Relaxed structures: I4/mmm ZrAl3(001) on Im-3m W(100)

5 cells of ZrAl3(001) on 8 of W(100), with [120] along [01-1]; the film is strained by +0.0% and +0.0% in the plane and +0.0% along its normal. The learned potential PET-MAD placed the film on the substrate, for up to three pairs of terminations. DFT then relaxed up to 6 Å on each side of the interface, with the rest of the substrate held and the rest of the film rigid, and the same atoms of each slab alone.

The interface (60 Al, 64 W and 20 Zr atoms), relaxed in r2SCAN+rVV10:
144
Lattice="6.3177 6.3177 0 -6.3177 6.3177 0 0 0 40.96" pbc="T T F"
W -1.573 1.579 6.583
W -4.732 4.738 6.583
W -1.573 4.738 6.583
W 1.586 4.738 6.583
W -4.732 7.897 6.583
W -1.573 7.897 6.583
W 1.586 7.897 6.583
W -1.573 11.055 6.583
W -3.156 3.159 7.977
W 0.002 3.159 7.977
W -6.315 6.318 7.977
W -3.156 6.318 7.977
W 0.002 6.318 7.977
W 3.161 6.318 7.977
W -3.156 9.477 7.977
W 0.002 9.477 7.977
W -1.579 1.579 9.628
W 1.58 1.579 9.628
W -4.738 4.738 9.628
W -1.579 4.738 9.628
W 1.58 4.738 9.628
W 4.739 4.738 9.628
W -1.579 7.897 9.628
W 1.58 7.897 9.628
W 0 0 11.172
W -3.159 3.159 11.172
W 0 3.159 11.172
W 3.159 3.159 11.172
W -3.159 6.318 11.172
W 0 6.318 11.172
W 3.159 6.318 11.172
W 0 9.476 11.172
W -1.58 1.58 12.776
W -4.735 4.736 12.779
W -1.577 4.737 12.788
W 1.582 4.736 12.789
W -4.736 7.896 12.778
W -1.576 7.891 12.781
W 1.581 7.893 12.784
W -1.58 11.053 12.775
W 0 3.163 14.331
W -6.315 6.317 14.304
W -3.149 6.312 14.327
W 0.009 6.312 14.342
W 3.159 6.314 14.33
W -3.154 9.467 14.33
W 0.006 9.465 14.317
W 3.16 9.472 14.334
W -1.593 1.597 15.921
W 1.59 1.59 15.935
W -4.727 4.734 15.942
W -1.586 11.028 15.914
W -1.564 4.736 15.978
W 1.586 4.723 15.973
W -1.583 7.877 15.953
W 1.587 7.881 15.959
W -0.053 0.053 17.332
W -3.135 6.309 17.443
W -0.02 9.463 17.4
W -0.012 3.146 17.476
W 3.236 6.253 17.464
W 0.057 6.351 17.5
W -3.163 9.429 17.49
W 3.136 9.452 17.492
Al -4.948 5.056 18.893
Al 1.475 1.519 18.972
Al -1.5 11.022 18.99
Al 1.64 4.693 19.067
Al -1.312 4.883 19.077
Al 4.749 7.825 19.118
Al -1.662 7.854 19.116
Al 1.933 7.462 19.216
Al 0.427 9.306 19.92
Al -3.295 3.637 20.006
Al 0.069 0.825 21.405
Al -2.531 5.857 21.52
Zr 3.774 5.928 21.505
Zr -0.003 7.113 21.585
Zr -3.721 8.414 21.577
Zr -1.235 3.315 21.713
Al -1.289 9.729 21.744
Al 1.287 4.594 21.792
Al 2.497 8.379 21.895
Zr 1.262 10.969 21.906
Al 0.669 2.702 23.703
Al 3.172 4.002 23.709
Al -0.613 5.259 23.718
Al 1.905 6.477 23.731
Al -4.395 6.564 23.735
Al -1.88 7.774 23.701
Al 4.445 7.761 23.726
Al -0.664 11.613 23.739
Al -3.116 4.003 23.793
Al 0.603 9.023 23.782
Zr -1.248 3.363 25.773
Zr 3.806 5.89 25.773
Zr 0.015 7.153 25.773
Zr -3.775 8.417 25.773
Zr 1.279 10.944 25.773
Al 0.015 0.836 25.885
Al 1.279 4.626 25.885
Al -2.512 5.89 25.885
Al 2.542 8.417 25.885
Al -1.248 9.68 25.885
Al 0.647 2.731 28.027
Al -3.144 3.994 28.027
Al 3.174 3.994 28.027
Al -0.617 5.258 28.027
Al -4.407 6.522 28.027
Al 1.91 6.522 28.027
Al -1.88 7.785 28.027
Al 4.438 7.785 28.027
Al 0.647 9.049 28.027
Al -0.617 11.576 28.027
Al -1.249 3.36 30.116
Al 3.806 5.887 30.116
Al 0.015 7.151 30.116
Al -3.776 8.414 30.116
Al 1.278 10.941 30.116
Zr 0.016 0.833 30.284
Zr 1.28 4.623 30.284
Zr -2.511 5.887 30.284
Zr 2.543 8.414 30.284
Zr -1.247 9.678 30.284
Al 0.645 2.73 32.3
Al -3.145 3.993 32.3
Al 3.172 3.994 32.299
Al -0.619 5.258 32.299
Al -4.409 6.521 32.299
Al 1.909 6.52 32.3
Al -1.882 7.784 32.3
Al 4.436 7.785 32.299
Al 0.645 9.048 32.299
Al -0.618 11.575 32.3
Zr 0.009 0.832 34.252
Zr 1.273 4.622 34.252
Zr -2.518 5.886 34.252
Zr 2.537 8.413 34.252
Zr -1.254 9.677 34.252
Al -1.253 3.362 34.428
Al 3.801 5.889 34.428
Al 0.011 7.152 34.428
Al -3.78 8.416 34.428
Al 1.274 10.943 34.428

The strained slab of I4/mmm ZrAl3(001) alone (60 Al and 20 Zr atoms), relaxed in r2SCAN+rVV10:
80
Lattice="6.3177 6.3177 0 -6.3177 6.3177 0 0 0 28" pbc="T T F"
Al 0.664 2.687 6.556
Al -3.126 3.951 6.556
Al 3.191 3.951 6.556
Al -0.599 5.214 6.556
Al -4.39 6.478 6.556
Al 1.928 6.478 6.556
Al -1.863 7.741 6.556
Al 4.455 7.741 6.556
Al 0.664 9.005 6.556
Al -0.599 11.532 6.556
Al 0.033 0.792 8.648
Al 1.296 4.583 8.648
Al -2.494 5.846 8.648
Al 2.56 8.373 8.648
Al -1.231 9.637 8.648
Zr -1.231 3.319 8.716
Zr 3.824 5.846 8.716
Zr 0.033 7.11 8.716
Zr -3.758 8.374 8.716
Zr 1.296 10.901 8.716
Al 0.665 2.687 10.775
Al -3.125 3.951 10.775
Al 3.192 3.951 10.775
Al -0.598 5.215 10.775
Al -4.389 6.478 10.775
Al 1.929 6.478 10.775
Al -1.862 7.742 10.775
Al 4.456 7.742 10.775
Al 0.665 9.006 10.775
Al -0.598 11.532 10.775
Zr -1.229 3.32 12.797
Zr 3.825 5.847 12.797
Zr 0.034 7.11 12.797
Zr -3.756 8.374 12.797
Zr 1.298 10.901 12.797
Al 0.034 0.793 12.909
Al 1.298 4.583 12.909
Al -2.493 5.847 12.909
Al 2.561 8.374 12.909
Al -1.229 9.637 12.909
Al 0.666 2.688 15.051
Al -3.124 3.951 15.051
Al 3.193 3.951 15.051
Al -0.598 5.215 15.051
Al -4.388 6.479 15.051
Al 1.93 6.479 15.051
Al -1.861 7.742 15.051
Al 4.457 7.742 15.051
Al 0.666 9.006 15.051
Al -0.598 11.533 15.051
Al -1.23 3.317 17.14
Al 3.825 5.844 17.14
Al 0.034 7.108 17.14
Al -3.757 8.371 17.14
Al 1.298 10.898 17.14
Zr 0.035 0.79 17.309
Zr 1.299 4.58 17.309
Zr -2.492 5.844 17.309
Zr 2.562 8.371 17.309
Zr -1.228 9.635 17.309
Al 0.665 2.687 19.324
Al -3.126 3.95 19.324
Al 3.191 3.951 19.324
Al -0.6 5.215 19.324
Al -4.39 6.478 19.324
Al 1.928 6.477 19.324
Al -1.862 7.741 19.324
Al 4.455 7.742 19.324
Al 0.664 9.005 19.324
Al -0.599 11.532 19.324
Zr 0.029 0.789 21.276
Zr 1.292 4.58 21.276
Zr -2.498 5.843 21.276
Zr 2.556 8.37 21.276
Zr -1.235 9.634 21.276
Al -1.234 3.319 21.452
Al 3.82 5.846 21.452
Al 0.03 7.109 21.452
Al -3.761 8.373 21.452
Al 1.293 10.9 21.452

The interface (60 Al, 64 W and 20 Zr atoms), relaxed in r2SCAN+rVV10:
144
Lattice="6.3177 6.3177 0 -6.3177 6.3177 0 0 0 43.2" pbc="T T F"
W -1.573 1.579 7.587
W -4.732 4.738 7.587
W -1.573 4.738 7.587
W 1.586 4.738 7.587
W -4.732 7.897 7.587
W -1.573 7.897 7.587
W 1.586 7.897 7.587
W -1.573 11.055 7.587
W -3.156 3.159 8.982
W 0.002 3.159 8.982
W -6.315 6.318 8.982
W -3.156 6.318 8.982
W 0.002 6.318 8.982
W 3.161 6.318 8.982
W -3.156 9.477 8.982
W 0.002 9.477 8.982
W -1.579 1.579 10.633
W 1.58 1.579 10.633
W -4.738 4.738 10.633
W -1.579 4.738 10.633
W 1.58 4.738 10.633
W 4.739 4.738 10.633
W -1.579 7.897 10.633
W 1.58 7.897 10.633
W 0 0 12.177
W -3.159 3.159 12.177
W 0 3.159 12.177
W 3.159 3.159 12.177
W -3.159 6.318 12.177
W 0 6.318 12.177
W 3.159 6.318 12.177
W 0 9.476 12.177
W 1.579 1.58 13.77
W -4.739 4.745 13.774
W -1.579 4.738 13.783
W 1.58 4.732 13.775
W 4.738 4.738 13.78
W -1.573 7.897 13.775
W 1.579 7.897 13.77
W 4.732 7.897 13.774
W -3.158 3.174 15.334
W -0.015 3.161 15.334
W -3.144 6.317 15.334
W -0.002 6.303 15.334
W 3.14 6.297 15.329
W 6.296 6.336 15.329
W -3.138 9.459 15.33
W 0.017 9.498 15.33
W 1.579 1.579 16.896
W 1.565 4.677 16.932
W -4.726 4.799 16.93
W -1.519 7.885 16.933
W 1.578 7.897 16.897
W 4.676 7.911 16.928
W -1.58 4.739 17.035
W 4.737 4.739 16.966
W -0.163 0.219 18.461
W 0.072 3.06 18.483
W 2.944 6.162 18.459
W -3.236 6.414 18.483
W 0.096 6.39 18.482
W -3.001 9.262 18.462
W 3.06 9.4 18.483
W 0.217 9.641 18.464
Al 4.732 4.742 19.956
Zr -1.589 4.742 20.542
Zr 2.129 3.624 20.785
Zr -5.311 5.864 20.793
Zr 3.604 7.338 20.792
Zr -0.473 8.461 20.787
Al -0.233 2.142 20.92
Al 1.008 6.102 20.923
Al -2.952 7.343 20.919
Al 2.125 9.7 20.915
Al 1.568 1.584 22.873
Al -2.18 2.863 22.863
Al 0.287 4.153 22.864
Al -3.47 5.329 22.864
Al 2.865 5.411 22.868
Al -1.004 6.62 22.864
Al 5.394 6.602 22.868
Al 1.567 7.902 22.873
Al -2.261 9.2 22.866
Al 0.267 10.391 22.867
Zr 2.201 3.489 24.91
Zr -1.593 4.742 24.931
Zr -5.386 5.995 24.91
Zr 3.473 7.266 24.91
Zr -0.34 8.536 24.91
Al -0.325 2.218 25.024
Al 0.932 6.009 25.023
Al -2.859 7.266 25.024
Al 2.201 9.793 25.025
Al 4.725 4.742 25.076
Al 1.566 1.583 27.164
Al -2.224 2.847 27.164
Al 0.303 4.11 27.164
Al -3.488 5.374 27.164
Al 2.83 5.374 27.164
Al -0.961 6.637 27.164
Al 5.357 6.637 27.164
Al 1.566 7.901 27.164
Al -2.224 9.164 27.164
Al 0.303 10.428 27.164
Al 2.198 3.478 29.306
Al -1.592 4.742 29.306
Al -5.383 6.005 29.306
Al 3.462 7.269 29.306
Al -0.329 8.533 29.306
Zr -0.329 2.215 29.418
Zr 4.725 4.742 29.418
Zr 0.935 6.005 29.418
Zr -2.856 7.269 29.418
Zr 2.198 9.796 29.418
Al 1.563 1.582 31.434
Al -2.227 2.846 31.434
Al 0.297 4.111 31.434
Al -3.493 5.375 31.434
Al 2.827 5.373 31.434
Al -0.964 6.636 31.434
Al 5.351 6.638 31.434
Al 1.561 7.902 31.434
Al -2.23 9.165 31.434
Al 0.3 10.427 31.434
Zr -0.332 2.214 33.467
Zr 4.723 4.741 33.467
Zr 0.932 6.004 33.467
Zr -2.859 7.268 33.467
Zr 2.195 9.795 33.467
Al 2.193 3.478 33.564
Al -1.597 4.741 33.564
Al -5.388 6.005 33.564
Al 3.457 7.268 33.564
Al -0.334 8.532 33.564
Al 1.56 1.582 35.666
Al -2.23 2.846 35.666
Al 0.302 4.109 35.665
Al -3.489 5.372 35.665
Al 2.824 5.373 35.666
Al -0.967 6.636 35.666
Al 5.356 6.636 35.665
Al 1.565 7.899 35.665
Al -2.225 9.163 35.665
Al 0.297 10.427 35.666

The strained slab of I4/mmm ZrAl3(001) alone (60 Al and 20 Zr atoms), relaxed in r2SCAN+rVV10:
80
Lattice="6.3177 6.3177 0 -6.3177 6.3177 0 0 0 28" pbc="T T F"
Al -0.329 2.217 6.458
Al 4.725 4.744 6.458
Al 0.935 6.008 6.458
Al -2.856 7.271 6.458
Al 2.198 9.799 6.458
Zr 2.198 3.481 6.678
Zr -1.593 4.744 6.678
Zr -5.383 6.008 6.678
Zr 3.462 7.272 6.678
Zr -0.329 8.535 6.678
Al 1.566 1.586 8.636
Al -2.224 2.849 8.636
Al 0.303 4.113 8.636
Al -3.488 5.376 8.636
Al 2.83 5.376 8.636
Al -0.961 6.64 8.636
Al 5.357 6.64 8.636
Al 1.566 7.903 8.636
Al -2.224 9.167 8.636
Al 0.303 10.43 8.636
Zr 2.198 3.481 10.676
Zr -1.593 4.745 10.676
Zr -5.383 6.008 10.676
Zr 3.462 7.272 10.676
Zr -0.329 8.535 10.676
Al -0.329 2.218 10.8
Al 4.725 4.745 10.8
Al 0.935 6.008 10.8
Al -2.856 7.272 10.8
Al 2.198 9.799 10.8
Al 1.567 1.586 12.95
Al -2.224 2.849 12.95
Al 0.303 4.113 12.95
Al -3.488 5.376 12.95
Al 2.83 5.377 12.95
Al -0.961 6.64 12.95
Al 5.357 6.64 12.95
Al 1.567 7.904 12.95
Al -2.224 9.167 12.95
Al 0.303 10.431 12.95
Al 2.198 3.481 15.092
Al -1.592 4.745 15.092
Al -5.383 6.008 15.092
Al 3.462 7.272 15.092
Al -0.329 8.535 15.092
Zr -0.329 2.218 15.204
Zr 4.725 4.745 15.204
Zr 0.935 6.008 15.204
Zr -2.856 7.272 15.204
Zr 2.198 9.799 15.204
Al 1.563 1.585 17.22
Al -2.227 2.848 17.22
Al 0.297 4.114 17.221
Al -3.493 5.377 17.221
Al 2.827 5.375 17.22
Al -0.964 6.639 17.22
Al 5.352 6.641 17.221
Al 1.561 7.905 17.221
Al -2.23 9.168 17.221
Al 0.3 10.43 17.22
Zr -0.332 2.217 19.253
Zr 4.723 4.744 19.253
Zr 0.932 6.007 19.253
Zr -2.859 7.271 19.253
Zr 2.196 9.798 19.253
Al 2.194 3.481 19.35
Al -1.597 4.744 19.35
Al -5.388 6.008 19.35
Al 3.457 7.271 19.35
Al -0.334 8.535 19.35
Al 1.56 1.585 21.453
Al -2.23 2.848 21.453
Al 0.302 4.112 21.451
Al -3.489 5.375 21.451
Al 2.824 5.375 21.453
Al -0.967 6.639 21.453
Al 5.356 6.639 21.451
Al 1.565 7.902 21.451
Al -2.225 9.166 21.451
Al 0.297 10.43 21.453
